Relaxed crystal structures

Mn6AlGe (P4/mmm), no spin, relaxed in r2SCAN:
{"group": "P4/mmm", "cell": {"a": 3.975, "c": 5.623}, "sites": [["Mn", "1a", 0, 0, 0], ["Mn", "1d", 0.5, 0.5, 0.5], ["Mn", "4i", 0, 0.5, 0.2493], ["Al", "1b", 0, 0, 0.5], ["Ge", "1c", 0.5, 0.5, 0]]}

Mn3Co4Ge (P4/mmm), relaxed in r2SCAN:
{"group": "P4/mmm", "cell": {"a": 4.017, "c": 5.689}, "sites": [["Mn", "1b", 0, 0, 0.5], ["Mn", "1c", 0.5, 0.5, 0], ["Mn", "1d", 0.5, 0.5, 0.5], ["Co", "4i", 0, 0.5, 0.2496], ["Ge", "1a", 0, 0, 0]]}

Ag2MnGeTe4 (I-4), relaxed in r2SCAN:
{"group": "I-4", "cell": {"a": 6.375, "c": 12.338}, "sites": [["Ag", "2a", 0, 0, 0], ["Ag", "2c", 0, 0.5, 0.25], ["Mn", "2d", 0, 0.5, 0.75], ["Ge", "2b", 0, 0, 0.5], ["Te", "8g", 0.2656, 0.2594, 0.1232]]}
